Relaxed point defects in C3H3O3N7 (P-1)

Each is one defect in a periodic cell, named by the atoms that it adds and removes. Nearby atoms may have rearranged, and its site needn't be the most stable one. Unless it was free, the lattice is the bulk crystal's, which may come from another functional.

B in place of one C atom (BC17H18N42O18, charge -1), loosely relaxed in r2SCAN+rVV10:
96
Lattice="7.0213 -7.3782 -0.0198 -2.1119 -5.452 -8.9918 8.2395 7.1927 0.0103" pbc="T T T"
N 7.721 -7.198 -8.586
N 2.635 -7.109 -8.574
C 9.041 -7.12 -8.617
C 3.956 -7.044 -8.608
N 5.776 0.116 -8.583
C 7.095 0.191 -8.601
N 11.554 -4.058 -8.189
N 5.56 -11.261 -8.091
N 6.524 -4.071 -8.147
N 8.779 -4.087 -8.079
N 1.532 -4.006 -8.113
H 10.517 -4.023 -8.055
N 3.731 -3.91 -8.144
H 4.765 -3.892 -7.929
H -0.46 -3.817 -7.895
H 10.654 -6.292 -7.513
H 5.568 -6.21 -7.501
H 0.442 -6.143 -7.492
C 9.84 -7.004 -7.378
C 4.761 -6.934 -7.37
C 7.638 -4.081 -7.389
C 2.635 -3.97 -7.37
C 7.89 0.308 -7.359
B 12.646 -4.043 -7.259
O 5.355 -8.245 -7.155
O 8.507 -0.993 -7.14
O 3.405 -0.943 -7.129
H 4.135 -6.675 -6.511
H 9.216 -6.727 -6.525
H 7.252 0.559 -6.508
N 6.441 -8.22 -6.272
N 4.497 -0.909 -6.254
O 7.009 -9.29 -6.183
O 5.066 -1.979 -6.163
N 9.584 -0.949 -6.247
O 10.169 -2.006 -6.147
N 7.685 -4.135 -5.995
N 2.719 -4.033 -5.993
N 12.642 -4.097 -5.811
O 6.685 -7.175 -5.697
O 4.752 0.138 -5.688
O 9.809 0.107 -5.677
N 6.618 -4.29 -5.401
N 1.638 -4.184 -5.402
N 11.61 -4.309 -5.193
N 5.723 -4.433 -4.705
N 0.739 -4.325 -4.721
N 10.71 -4.512 -4.518
N 7.376 -1.244 -4.317
N 12.467 -1.215 -4.312
N 2.3 -1.13 -4.317
N 6.488 -1.396 -3.624
N 11.58 -1.402 -3.625
N 1.413 -1.305 -3.627
O 8.358 -5.784 -3.251
O 3.253 -5.659 -3.338
O 6.463 1.589 -3.327
N 5.417 -1.559 -3.02
N 10.512 -1.598 -3.028
N 0.345 -1.499 -3.032
O 8.022 -3.675 -2.755
O 2.942 -3.561 -2.804
O 6.146 3.692 -2.795
N 8.599 -4.743 -2.674
N 3.52 -4.632 -2.742
N 6.724 2.622 -2.738
H 5.883 -6.139 -2.548
H 9.048 1.064 -2.506
H 3.898 1.155 -2.491
O 4.617 -4.611 -1.893
O 7.823 2.636 -1.877
O 9.683 -4.703 -1.787
C 5.228 -5.928 -1.698
C 10.6 -1.679 -1.655
C 0.425 -1.562 -1.656
C 8.408 1.31 -1.655
C 5.507 -1.617 -1.646
H 12.659 0.536 -1.612
H 7.581 0.604 -1.568
C 3.301 1.378 -1.602
H 2.512 0.638 -1.456
H 13.575 -1.864 -1.181
H 8.494 -1.799 -1.161
H 3.397 -1.728 -1.143
N 9.493 -1.752 -0.903
N 4.399 -1.672 -0.889
N 6.594 -1.576 -0.878
N 11.685 -1.642 -0.883
N 1.503 -1.517 -0.875
N 7.553 5.56 -0.901
N 5.464 1.541 -0.454
C 6.008 -5.843 -0.448
N 7.316 -5.833 -0.43
C 9.185 1.389 -0.402
N 10.514 1.388 -0.399
C 4.143 1.479 -0.388

B in place of one C atom (BC17H18N42O18, charge +1), loosely relaxed in r2SCAN+rVV10:
96
Lattice="7.0213 -7.3782 -0.0198 -2.1119 -5.452 -8.9918 8.2395 7.1927 0.0103" pbc="T T T"
N 2.542 -7.03 -8.687
N 5.794 0.087 -8.662
C 7.116 0.15 -8.665
N 7.795 -7.152 -8.585
C 3.871 -7.097 -8.645
C 9.114 -7.085 -8.649
N 11.564 -4.1 -8.168
N 5.517 -11.274 -8.118
N 6.679 -4.202 -8.121
N 8.824 -4.006 -8.127
N 1.323 -4.119 -8.019
H 9.874 -3.952 -7.927
H 5.727 -4.379 -7.834
H -0.503 -3.916 -7.826
N 3.471 -3.691 -7.799
H 10.766 -6.276 -7.57
H 0.461 -6.243 -7.513
C 9.936 -6.967 -7.422
C 12.637 -4.108 -7.371
H 4.209 -3.112 -7.38
C 7.892 0.225 -7.408
O 5.546 -8.228 -7.3
B 4.619 -7.215 -7.297
C 7.771 -4.127 -7.325
C 2.31 -3.942 -7.153
O 8.494 -1.089 -7.205
O 3.483 -0.913 -7.17
H 9.33 -6.691 -6.554
H 7.248 0.456 -6.555
H 4.429 -6.526 -6.347
O 10.167 -2.129 -6.258
O 5.151 -2.001 -6.294
N 9.593 -1.056 -6.336
N 4.587 -0.906 -6.335
N 6.529 -8.256 -6.24
O 7.032 -9.345 -6.11
N 7.855 -4.19 -5.97
N 12.72 -4.183 -6
N 2.321 -4.011 -5.784
O 9.852 -0.015 -5.767
O 6.768 -7.217 -5.669
O 4.882 0.107 -5.747
N 11.666 -4.368 -5.375
N 6.773 -4.321 -5.36
N 1.259 -4.35 -5.243
N 10.804 -4.541 -4.654
N 5.884 -4.438 -4.666
N 8.609 2.542 -4.595
N 12.476 -1.387 -4.359
N 7.453 -1.28 -4.356
N 2.395 -1.075 -4.343
N 11.59 -1.52 -3.659
N 6.554 -1.426 -3.673
N 1.5 -1.272 -3.67
O 3.268 -5.72 -3.351
O 8.451 -5.79 -3.254
N 5.47 -1.579 -3.094
N 0.42 -1.485 -3.098
O 6.296 1.414 -3.069
N 10.523 -1.671 -3.044
N 3.494 -4.675 -2.767
O 8.113 -3.673 -2.798
O 2.882 -3.627 -2.822
N 8.683 -4.742 -2.682
O 6.112 3.575 -2.724
N 6.626 2.486 -2.601
H 5.899 -6.121 -2.542
H 8.99 0.96 -2.5
H 4.027 1.169 -2.353
O 4.595 -4.612 -1.898
O 9.742 -4.695 -1.771
O 7.788 2.522 -1.792
C 5.23 -5.908 -1.703
C 10.63 -1.705 -1.671
C 0.473 -1.557 -1.723
C 5.511 -1.629 -1.716
H 12.688 0.525 -1.622
C 8.389 1.215 -1.621
H 7.602 0.471 -1.465
H 2.556 0.634 -1.455
C 3.344 1.385 -1.529
H 13.613 -1.855 -1.274
H 3.365 -1.634 -1.284
H 8.533 -1.871 -1.134
N 4.366 -1.59 -1.01
N 7.588 5.562 -0.985
N 9.532 -1.752 -0.894
N 6.564 -1.679 -0.903
N 11.732 -1.629 -0.925
N 1.543 -1.53 -0.93
C 5.994 -5.822 -0.439
N 7.315 -5.808 -0.44
C 9.25 1.315 -0.424
N 10.55 1.437 -0.439
C 4.057 1.513 -0.236
N 5.342 1.804 -0.15

B in place of one C atom (BC17H18N42O18, atomic moments summing to 0.7 μB), loosely relaxed in r2SCAN+rVV10:
96
Lattice="7.0213 -7.3782 -0.0198 -2.1119 -5.452 -8.9918 8.2395 7.1927 0.0103" pbc="T T T"
N 7.704 -7.187 -8.593
N 2.632 -7.125 -8.599
C 3.952 -7.064 -8.63
C 9.025 -7.114 -8.613
C 7.12 0.211 -8.551
N 5.796 0.181 -8.504
N 5.61 -11.244 -8.166
N 11.529 -4.103 -8.207
N 6.568 -4.06 -8.137
N 1.497 -4.028 -8.135
N 8.77 -3.982 -8.145
N 3.691 -3.911 -8.1
H -0.397 -3.825 -7.972
H 9.807 -3.962 -7.942
H 4.692 -3.856 -7.84
H 5.569 -6.254 -7.509
H 10.604 -6.279 -7.451
H 0.516 -6.183 -7.469
C 4.754 -6.97 -7.391
C 9.809 -7.022 -7.359
C 2.576 -3.98 -7.356
C 7.668 -4.031 -7.381
B 12.661 -4.096 -7.299
C 7.944 0.293 -7.324
O 5.342 -8.287 -7.185
O 3.405 -0.951 -7.153
O 8.526 -1.027 -7.137
H 9.163 -6.801 -6.505
H 4.129 -6.719 -6.53
H 7.335 0.549 -6.453
N 6.43 -8.278 -6.303
N 9.621 -1.009 -6.263
O 6.987 -9.354 -6.215
O 10.182 -2.084 -6.184
O 5.056 -1.981 -6.169
N 4.468 -0.919 -6.24
N 7.761 -4.096 -6.004
N 2.645 -4.042 -5.98
N 12.725 -4.207 -5.884
O 6.69 -7.237 -5.729
O 9.888 0.03 -5.687
O 4.686 0.11 -5.629
N 6.694 -4.275 -5.4
N 1.567 -4.219 -5.393
N 11.688 -4.344 -5.237
N 0.673 -4.379 -4.709
N 5.809 -4.442 -4.704
N 10.807 -4.479 -4.529
N 2.224 -1.179 -4.317
N 7.387 -1.205 -4.328
N 12.5 -1.25 -4.329
N 6.499 -1.378 -3.639
N 11.616 -1.414 -3.634
N 1.354 -1.301 -3.594
O 3.284 -5.66 -3.355
O 8.424 -5.772 -3.307
O 6.445 1.611 -3.289
N 5.429 -1.568 -3.042
N 10.546 -1.592 -3.032
N 0.293 -1.433 -2.965
N 3.526 -4.624 -2.766
O 8.064 -3.678 -2.778
O 2.943 -3.56 -2.826
O 6.162 3.723 -2.775
N 8.652 -4.74 -2.706
N 6.719 2.644 -2.708
H 5.899 -6.114 -2.548
H 9.004 1.078 -2.504
H 3.984 1.186 -2.506
O 4.621 -4.601 -1.891
O 9.723 -4.707 -1.807
O 7.814 2.662 -1.838
C 5.231 -5.904 -1.708
C 10.618 -1.661 -1.658
C 5.514 -1.624 -1.667
C 0.407 -1.503 -1.595
H 12.673 0.547 -1.627
C 8.384 1.335 -1.641
C 3.354 1.378 -1.633
H 2.577 0.616 -1.537
H 7.565 0.626 -1.52
H 8.507 -1.791 -1.188
H 3.405 -1.736 -1.17
H 13.558 -1.774 -1.081
N 4.403 -1.682 -0.916
N 9.502 -1.734 -0.917
N 6.6 -1.583 -0.896
N 11.692 -1.616 -0.87
N 1.503 -1.491 -0.836
N 7.544 5.655 -0.815
N 10.518 1.464 -0.456
C 5.96 -5.828 -0.413
N 7.349 -5.79 -0.44
C 9.198 1.419 -0.409
C 4.158 1.469 -0.392
N 5.479 1.54 -0.422

Si in place of one N atom (C18H18N41O18Si, charge -1), loosely relaxed in r2SCAN+rVV10:
96
Lattice="7.0213 -7.3782 -0.0198 -2.1119 -5.452 -8.9918 8.2395 7.1927 0.0103" pbc="T T T"
N 7.75 -7.259 -8.99
C 9.068 -7.181 -8.8
C 3.92 -6.865 -8.574
N 2.608 -6.993 -8.485
N 5.769 0.062 -8.52
C 7.09 0.112 -8.499
N 5.591 -11.405 -8.059
N 11.641 -4.365 -8.082
N 1.437 -4.041 -8.053
N 6.563 -4.015 -8.072
N 8.758 -4.125 -8.019
N 3.62 -3.828 -8.039
H 9.761 -4.131 -7.756
H -0.432 -3.976 -7.774
H 4.611 -3.742 -7.776
H 5.589 -7.478 -7.487
C 9.684 -7.13 -7.452
H 5.356 -5.748 -7.51
C 4.821 -6.697 -7.406
H 0.498 -6.377 -7.375
H 10.453 -6.356 -7.428
C 12.73 -4.408 -7.313
C 7.632 -4.117 -7.286
C 2.52 -3.959 -7.283
O 3.305 -1.04 -7.208
C 7.873 0.158 -7.248
O 8.351 -1.193 -7.043
H 8.926 -6.979 -6.681
H 7.254 0.463 -6.401
N 4.362 -0.979 -6.282
O 4.188 -9.404 -6.201
O 4.13 -6.716 -6.157
O 4.962 -2.032 -6.182
O 7.001 -9.576 -6.042
N 9.363 -1.25 -6.031
N 5.83 2.566 -5.983
N 7.18 -8.4 -5.855
N 7.678 -4.298 -5.922
N 2.611 -3.992 -5.91
O 9.715 -2.381 -5.801
O 4.556 0.063 -5.692
O 9.718 -0.201 -5.539
Si 4.473 -8.137 -5.376
N 11.872 -4.623 -5.276
N 1.585 -4.338 -5.311
N 6.595 -4.346 -5.322
O 6.173 -7.77 -5.158
N 0.733 -4.634 -4.618
N 5.709 -4.407 -4.611
N 11.062 -4.556 -4.481
N 7.218 -1.194 -4.291
N 2.442 -1.101 -4.162
N 6.336 -1.341 -3.586
N 12.26 -1.077 -3.634
N 1.555 -1.319 -3.481
O 8.38 -5.737 -3.258
N 11.074 -1.296 -3.276
O 3.32 -5.576 -3.233
O 6.485 1.682 -3.155
N 5.285 -1.513 -2.96
N 0.474 -1.562 -2.933
O 8.081 -3.615 -2.803
N 8.639 -4.694 -2.69
N 6.757 2.742 -2.673
N 3.541 -4.563 -2.6
O 2.932 -3.509 -2.626
H 5.911 -6.017 -2.458
H 3.886 1.137 -2.416
H 9.052 1.144 -2.43
C 10.961 -1.549 -1.901
O 9.701 -4.668 -1.787
H 8.83 -1.802 -1.76
O 7.845 2.716 -1.789
O 4.626 -4.547 -1.716
C 5.26 -5.856 -1.595
C 0.486 -1.604 -1.561
C 5.413 -1.517 -1.579
H 12.716 0.581 -1.559
C 3.269 1.391 -1.552
C 8.426 1.405 -1.571
H 7.612 0.679 -1.469
H 2.454 0.677 -1.422
N 9.746 -1.682 -1.328
H 13.606 -1.789 -1.156
H 3.325 -1.717 -1.01
N 11.893 -1.579 -0.95
N 6.524 -1.399 -0.861
N 7.589 5.535 -0.851
N 1.54 -1.583 -0.751
N 4.334 -1.606 -0.797
N 7.358 -5.768 -0.363
N 5.392 1.626 -0.352
C 6.038 -5.864 -0.338
N 10.547 1.402 -0.341
C 4.075 1.493 -0.317
C 9.225 1.457 -0.329

Si in place of one N atom (C18H18N41O18Si, charge +1), loosely relaxed in r2SCAN+rVV10:
96
Lattice="7.0213 -7.3782 -0.0198 -2.1119 -5.452 -8.9918 8.2395 7.1927 0.0103" pbc="T T T"
N 5.617 0.048 -8.749
C 6.929 0.14 -8.609
C 8.933 -7.099 -8.369
N 6.644 -4.031 -8.374
N 8.842 -3.958 -8.368
N 2.468 -7.043 -8.339
C 3.783 -6.976 -8.295
N 1.57 -3.888 -8.283
N 3.768 -3.777 -8.299
N 5.726 -11.173 -8.179
N 7.601 -7.117 -8.2
N 11.768 -4.146 -8.195
H 9.834 -3.902 -8.09
H 4.776 -3.748 -8.064
H -0.283 -3.754 -7.925
C 7.735 -3.986 -7.612
H 10.682 -6.266 -7.499
C 2.668 -3.825 -7.533
H 0.173 -6.204 -7.35
C 12.84 -3.978 -7.42
C 7.619 0.237 -7.304
H 5.571 -7.059 -7.168
C 9.864 -6.936 -7.228
O 8.243 -1.066 -7.165
C 4.526 -6.761 -7.029
O 3.39 -0.882 -6.975
H 4.522 -5.695 -6.77
H 6.938 0.425 -6.472
H 9.347 -6.579 -6.332
O 9.972 -2.077 -6.314
N 9.319 -1.059 -6.253
N 7.829 -4.05 -6.236
N 2.753 -3.884 -6.154
O 5.14 -1.907 -6.17
N 4.561 -0.841 -6.205
N 12.916 -3.848 -6.051
O 3.917 -7.504 -5.97
O 7.682 -8.591 -5.793
N 6.541 -8.474 -5.71
O 4.854 0.209 -5.661
N 6.767 -4.206 -5.624
N 1.673 -4.127 -5.594
O 9.442 -0.085 -5.539
N 11.881 -4.116 -5.418
N 0.756 -4.341 -4.954
N 5.886 -4.351 -4.918
N 11.029 -4.347 -4.704
O 6.165 -7.377 -4.599
Si 4.543 -7.544 -4.485
N 7.296 -1.384 -4.113
N 2.828 -1.316 -3.989
O 3.775 -6.062 -3.784
N 10.555 -1.761 -3.666
O 8.486 -5.846 -3.486
N 1.854 -1.564 -3.458
O 12.315 -1.476 -3.452
O 6.539 1.637 -3.503
N 6.458 -1.578 -3.369
O 3.247 -4.054 -3.173
N 3.94 -5.017 -3.051
N 0.714 -1.858 -3.063
N 6.826 2.684 -3.005
N 8.603 -4.834 -2.821
O 7.881 -3.856 -2.785
N 5.425 -1.836 -2.737
H 9.031 1.003 -2.739
H 4.019 1.208 -2.657
N 10.012 -1.877 -2.635
H 6.142 -6.623 -2.479
O 4.888 -4.976 -2.123
O 7.901 2.635 -2.1
O 9.699 -4.726 -1.96
C 8.444 1.314 -1.866
C 3.391 1.391 -1.782
C 5.458 -6.291 -1.693
C 0.544 -1.775 -1.701
H 2.644 0.604 -1.656
H 7.607 0.625 -1.716
H 13.672 -2.109 -1.539
H 12.849 0.229 -1.531
C 5.459 -1.74 -1.366
C 10.283 -1.824 -1.3
N 7.576 5.401 -1.105
H 3.314 -1.791 -0.949
N 1.504 -1.653 -0.796
N 4.315 -1.745 -0.666
N 11.449 -1.738 -0.665
N 10.603 1.452 -0.688
H 8.181 -1.781 -0.618
C 9.277 1.41 -0.646
C 4.202 1.546 -0.557
N 5.521 1.612 -0.609
C 6.198 -6.012 -0.452
N 7.516 -5.918 -0.482
N 6.498 -1.622 -0.531
N 9.241 -1.793 -0.445

Si in place of one N atom (C18H18N41O18Si, atomic moments summing to 0.7 μB), loosely relaxed in r2SCAN+rVV10:
96
Lattice="7.0213 -7.3782 -0.0198 -2.1119 -5.452 -8.9918 8.2395 7.1927 0.0103" pbc="T T T"
C 9.037 -7.126 -8.864
N 5.722 0.093 -8.92
N 7.7 -7.23 -8.834
C 7.036 0.185 -8.779
C 4.009 -7.593 -8.701
N 2.694 -7.544 -8.609
N 5.61 -11.268 -8.085
N 11.652 -4.217 -8.086
N 6.521 -4.128 -7.955
N 8.718 -4.042 -7.981
H 5.772 -8.454 -7.898
N 3.629 -4.169 -7.858
N 1.435 -4.053 -7.939
H -0.402 -3.899 -7.812
H 10.646 -6.34 -7.743
H 9.716 -3.969 -7.743
C 4.926 -7.847 -7.558
C 9.835 -7.057 -7.618
H 4.628 -4.118 -7.593
H 0.287 -6.195 -7.518
C 7.716 0.268 -7.467
O 3.39 -0.993 -7.366
H 5.343 -6.875 -7.255
C 12.745 -4.244 -7.327
C 7.621 -4.066 -7.206
O 8.293 -1.042 -7.21
C 2.5 -4.1 -7.136
H 9.203 -6.794 -6.766
H 7.02 0.515 -6.662
O 4.266 -8.492 -6.476
N 4.507 -0.934 -6.516
O 5.05 -2.009 -6.369
N 9.381 -0.995 -6.311
O 9.858 -2.089 -6.104
N 12.868 -4.483 -5.981
O 4.798 0.138 -6.018
O 7.12 -7.922 -5.815
N 2.542 -4.107 -5.76
N 7.737 -4.025 -5.836
O 9.699 0.084 -5.847
N 6.754 -6.891 -5.31
N 11.821 -4.516 -5.325
N 1.446 -4.257 -5.193
N 6.686 -4.024 -5.184
Si 4.692 -8.452 -4.923
O 5.499 -6.958 -4.718
N 10.958 -4.578 -4.588
N 0.533 -4.395 -4.529
N 5.829 -4.017 -4.435
N 2.766 -1.067 -4.37
N 7.323 -0.956 -4.309
O 13.357 -2.456 -4.034
N 11.44 -1.025 -3.918
N 1.843 -1.255 -3.73
N 6.444 -1.098 -3.599
O 8.523 -5.785 -3.21
O 3.25 -5.635 -3.189
N 0.726 -1.454 -3.243
N 10.507 -1.355 -3.246
N 5.39 -1.202 -2.961
O 6.345 1.76 -2.997
O 8.342 -3.629 -2.866
N 8.821 -4.731 -2.682
O 2.901 -3.536 -2.678
N 3.49 -4.596 -2.602
H 5.875 -6.001 -2.469
H 8.913 1.19 -2.35
H 4 1.017 -2.289
N 6.542 2.732 -2.329
C 0.627 -1.538 -1.88
C 10.571 -1.519 -1.873
O 9.857 -4.727 -1.735
O 4.569 -4.56 -1.718
H 13.769 -1.938 -1.719
C 5.24 -5.846 -1.594
C 5.511 -1.59 -1.641
H 12.721 0.567 -1.512
C 3.353 1.311 -1.459
C 8.306 1.342 -1.452
O 7.672 2.644 -1.5
H 2.502 0.635 -1.369
H 7.513 0.591 -1.396
H 8.443 -1.776 -1.35
N 7.669 5.563 -1.272
H 3.417 -1.687 -1.1
N 9.462 -1.685 -1.121
N 11.664 -1.514 -1.111
N 1.597 -1.486 -0.973
N 6.622 -1.834 -0.946
N 4.428 -1.735 -0.873
C 6.046 -5.797 -0.357
N 7.366 -5.704 -0.398
N 10.462 1.396 -0.294
N 5.435 1.292 -0.181
C 9.141 1.346 -0.233
C 4.116 1.363 -0.192

Si in place of one N atom (C18H18N41O18Si, charge +3), loosely relaxed in r2SCAN+rVV10:
96
Lattice="7.0213 -7.3782 -0.0198 -2.1119 -5.452 -8.9918 8.2395 7.1927 0.0103" pbc="T T T"
N 2.477 -7.255 -8.798
C 3.789 -7.121 -8.733
C 7.094 0.107 -8.67
O 7.272 -9.973 -8.568
C 9.108 -6.983 -8.554
N 5.772 0.032 -8.638
Si 5.665 -9.748 -8.36
N 7.779 -6.898 -8.421
N 11.822 -4.229 -8.239
N 6.546 -3.995 -8.076
N 8.723 -3.884 -8.048
N 3.963 -4.09 -7.881
N 1.85 -4.391 -7.845
H 5.05 -3.999 -7.751
H 10.911 -6.324 -7.666
H 9.673 -3.7 -7.739
O 5.478 -8.34 -7.636
C 4.527 -7.267 -7.464
H 0.486 -6.356 -7.545
H 0.896 -4.44 -7.519
C 4.539 -10.956 -7.426
C 10.033 -6.914 -7.397
C 7.888 0.153 -7.423
C 7.62 -3.946 -7.294
H 5.129 -6.38 -7.235
O 8.484 -1.161 -7.211
C 2.938 -4.306 -7.068
O 3.427 -0.898 -7.121
N 7.347 -7.79 -6.572
H 3.865 -7.496 -6.627
H 7.267 0.403 -6.558
H 9.558 -6.489 -6.508
N 9.609 -1.107 -6.404
O 10.219 -2.168 -6.345
N 4.56 -0.927 -6.269
O 5.034 -2.033 -6.15
N 12.788 -3.891 -6.095
O 7.042 -6.97 -5.86
N 7.71 -4.022 -5.923
O 9.891 -0.063 -5.849
O 4.907 0.119 -5.757
N 2.94 -4.398 -5.706
N 11.765 -4.408 -5.523
N 6.635 -4.197 -5.325
N 1.778 -4.445 -5.247
N 10.977 -4.772 -4.805
N 0.77 -4.477 -4.725
N 5.742 -4.387 -4.647
N 2.289 -1.143 -4.376
N 7.499 -1.064 -4.362
N 12.207 -1.355 -4.256
N 1.397 -1.304 -3.684
N 6.581 -1.207 -3.708
N 11.353 -1.531 -3.53
O 3.062 -5.833 -3.231
N 5.478 -1.361 -3.159
O 6.4 1.577 -3.211
N 0.323 -1.478 -3.089
O 2.878 -3.664 -2.888
N 10.306 -1.726 -2.877
O 7.58 -5.744 -2.83
N 3.381 -4.756 -2.769
N 6.658 2.634 -2.662
O 6.06 3.693 -2.75
O 7.689 -3.564 -2.586
H 5.451 -6.559 -2.466
H 9.03 1.155 -2.447
N 7.453 -4.693 -2.229
H 3.843 1.646 -2.184
O 4.544 -4.724 -1.97
C 5.492 -1.495 -1.796
O 7.77 2.703 -1.822
C 0.407 -1.551 -1.714
C 4.987 -6.055 -1.614
C 8.389 1.403 -1.598
C 10.468 -1.696 -1.521
H 7.593 0.664 -1.486
H 3.355 -1.729 -1.432
H 13.574 -1.943 -1.239
H 12.405 0.558 -1.187
H 2.606 0.738 -1.231
C 3.367 1.529 -1.204
N 4.338 -1.667 -1.126
O 9.773 -4.558 -1.002
N 1.495 -1.523 -0.948
N 6.522 -1.484 -0.941
H 8.386 -1.534 -0.905
N 7.537 5.554 -0.948
N 6.961 -4.824 -0.838
N 11.622 -1.655 -0.838
N 9.409 -1.623 -0.687
C 5.942 -5.661 -0.543
N 10.5 1.592 -0.365
C 9.182 1.514 -0.349
N 5.651 1.473 -0.18
C 4.358 1.307 -0.138

Si in place of one N atom (C18H18N41O18Si, charge +2, atomic moments summing to 0.7 μB), loosely relaxed in r2SCAN+rVV10:
96
Lattice="7.0213 -7.3782 -0.0198 -2.1119 -5.452 -8.9918 8.2395 7.1927 0.0103" pbc="T T T"
N 2.464 -7.224 -8.796
C 3.777 -7.098 -8.735
N 5.757 0.013 -8.662
C 7.076 0.115 -8.683
O 7.257 -9.987 -8.55
C 9.106 -7.014 -8.575
Si 5.633 -9.763 -8.364
N 7.789 -6.931 -8.445
N 11.835 -4.279 -8.264
N 6.557 -3.988 -8.059
N 8.735 -3.894 -8.035
N 3.969 -4.093 -7.882
N 1.853 -4.367 -7.846
O 5.46 -8.342 -7.679
H 10.899 -6.341 -7.67
H 5.054 -4.004 -7.746
H 9.698 -3.764 -7.738
H 0.46 -6.325 -7.565
C 4.529 -7.277 -7.475
H 0.895 -4.37 -7.527
C 4.539 -10.975 -7.443
C 10.024 -6.937 -7.414
C 7.865 0.182 -7.435
C 7.633 -3.945 -7.278
H 5.131 -6.396 -7.225
O 8.458 -1.13 -7.208
C 2.941 -4.292 -7.07
O 3.439 -0.918 -7.125
H 3.864 -7.516 -6.642
H 7.24 0.442 -6.576
H 9.535 -6.525 -6.527
N 9.582 -1.069 -6.39
N 7.358 -7.783 -6.307
O 10.184 -2.129 -6.316
N 4.569 -0.934 -6.288
O 5.052 -2.04 -6.163
N 12.75 -3.908 -6.092
N 7.722 -3.995 -5.908
O 9.859 -0.018 -5.846
O 4.924 0.113 -5.782
O 6.977 -6.927 -5.653
N 2.941 -4.377 -5.707
N 11.738 -4.403 -5.522
N 6.649 -4.16 -5.306
N 1.779 -4.416 -5.249
N 10.925 -4.768 -4.822
N 0.773 -4.443 -4.724
N 5.758 -4.334 -4.621
N 7.497 -1.097 -4.355
N 12.26 -1.347 -4.285
N 2.341 -1.128 -4.336
N 1.432 -1.3 -3.669
N 6.574 -1.228 -3.705
N 11.394 -1.522 -3.569
O 3.04 -5.823 -3.24
N 5.468 -1.364 -3.162
O 6.43 1.54 -3.213
N 0.343 -1.487 -3.107
O 7.558 -5.761 -2.852
O 2.867 -3.659 -2.875
N 10.347 -1.708 -2.922
N 3.373 -4.755 -2.761
O 6.083 3.658 -2.77
N 6.68 2.602 -2.672
H 5.421 -6.55 -2.514
O 7.723 -3.585 -2.549
H 9.049 1.125 -2.424
N 7.456 -4.723 -2.204
H 3.838 1.689 -2.183
O 4.515 -4.739 -1.959
C 5.475 -1.486 -1.796
O 7.789 2.681 -1.821
C 0.401 -1.555 -1.73
C 4.976 -6.079 -1.634
C 10.504 -1.68 -1.556
C 8.403 1.382 -1.58
H 7.607 0.645 -1.465
H 3.339 -1.711 -1.432
H 13.559 -1.954 -1.26
H 12.396 0.522 -1.221
H 2.603 0.776 -1.233
C 3.368 1.565 -1.201
N 4.321 -1.644 -1.126
O 9.786 -4.526 -0.973
N 1.483 -1.509 -0.956
N 7.528 5.526 -0.975
N 6.966 -4.862 -0.86
N 11.646 -1.676 -0.866
N 6.507 -1.472 -0.946
H 8.426 -1.545 -0.943
N 9.444 -1.59 -0.729
C 5.94 -5.725 -0.564
N 10.511 1.57 -0.351
C 9.193 1.503 -0.331
N 5.658 1.474 -0.183
C 4.362 1.324 -0.14

Sb in place of one O atom (C18H18N42O17Sb, charge -1), loosely relaxed in r2SCAN+rVV10:
96
Lattice="7.0213 -7.3782 -0.0198 -2.1119 -5.452 -8.9918 8.2395 7.1927 0.0103" pbc="T T T"
N 7.79 -7.363 -8.969
C 9.093 -7.262 -8.762
N 2.533 -6.937 -8.579
C 3.859 -6.819 -8.586
N 5.746 0.153 -8.626
C 7.066 0.228 -8.612
N 1.414 -4.019 -8.163
N 3.603 -3.814 -8.182
N 5.559 -11.331 -8.072
N 11.601 -4.272 -8.073
N 6.492 -4.106 -8.128
N 8.685 -4.122 -8.037
H 4.608 -3.799 -7.935
H 9.673 -4.098 -7.751
H -0.455 -3.906 -7.807
H 5.687 -6.536 -7.555
H 10.508 -6.403 -7.453
H 0.45 -6.241 -7.455
C 9.742 -7.179 -7.435
C 2.511 -3.951 -7.414
C 4.63 -6.686 -7.342
C 12.696 -4.339 -7.322
C 7.549 -4.123 -7.318
C 7.828 0.29 -7.349
O 3.401 -1.08 -7.201
O 8.326 -1.062 -7.122
H 4.254 -5.891 -6.696
H 9.021 -7.036 -6.631
H 7.19 0.573 -6.507
O 7.416 -9.393 -6.297
N 9.426 -1.112 -6.261
N 4.48 -1.011 -6.333
Sb 4.504 -8.521 -6.178
O 9.888 -2.233 -6.152
O 5.081 -2.068 -6.235
N 6.717 -8.383 -6.106
N 12.798 -4.603 -5.972
N 2.633 -4.066 -6.045
N 7.598 -4.174 -5.944
O 7.204 -7.283 -5.821
O 4.721 0.039 -5.767
O 9.806 -0.078 -5.744
N 11.722 -4.652 -5.356
N 1.591 -4.287 -5.414
N 6.521 -4.322 -5.35
N 10.823 -4.729 -4.666
N 0.732 -4.493 -4.699
N 5.634 -4.446 -4.65
N 4.85 -7.657 -4.271
N 7.358 -1.217 -4.295
N 2.434 -1.048 -4.245
N 1.526 -1.253 -3.591
N 6.459 -1.35 -3.608
O 8.247 -5.76 -3.285
O 6.492 1.493 -3.308
O 3.218 -5.464 -3.184
N 11.301 -1.456 -3.223
N 12.459 -0.797 -3.249
N 0.437 -1.486 -3.051
N 5.389 -1.508 -3.011
O 6.292 3.648 -2.965
O 7.958 -3.635 -2.828
N 6.792 2.556 -2.791
N 8.527 -4.71 -2.74
N 3.472 -4.446 -2.578
O 2.909 -3.368 -2.64
H 5.798 -5.923 -2.459
H 9.073 0.988 -2.472
H 3.828 1.139 -2.523
O 9.636 -4.667 -1.898
C 11.033 -1.66 -1.897
O 7.854 2.579 -1.876
H 8.907 -1.954 -1.777
O 4.549 -4.441 -1.675
C 0.444 -1.513 -1.671
C 3.215 1.403 -1.657
C 5.181 -5.752 -1.574
C 5.447 -1.489 -1.628
C 8.417 1.254 -1.639
H 7.603 0.534 -1.533
H 2.412 0.679 -1.511
H 12.64 0.683 -1.521
N 9.807 -1.798 -1.335
H 13.51 -1.748 -1.182
H 3.329 -1.646 -1.163
N 7.55 5.612 -0.951
N 11.937 -1.676 -0.904
N 1.509 -1.467 -0.867
N 4.326 -1.547 -0.904
N 6.523 -1.385 -0.849
N 5.35 1.648 -0.49
N 7.311 -5.695 -0.373
C 9.178 1.344 -0.375
N 10.5 1.346 -0.364
C 4.034 1.525 -0.434
C 5.989 -5.775 -0.336
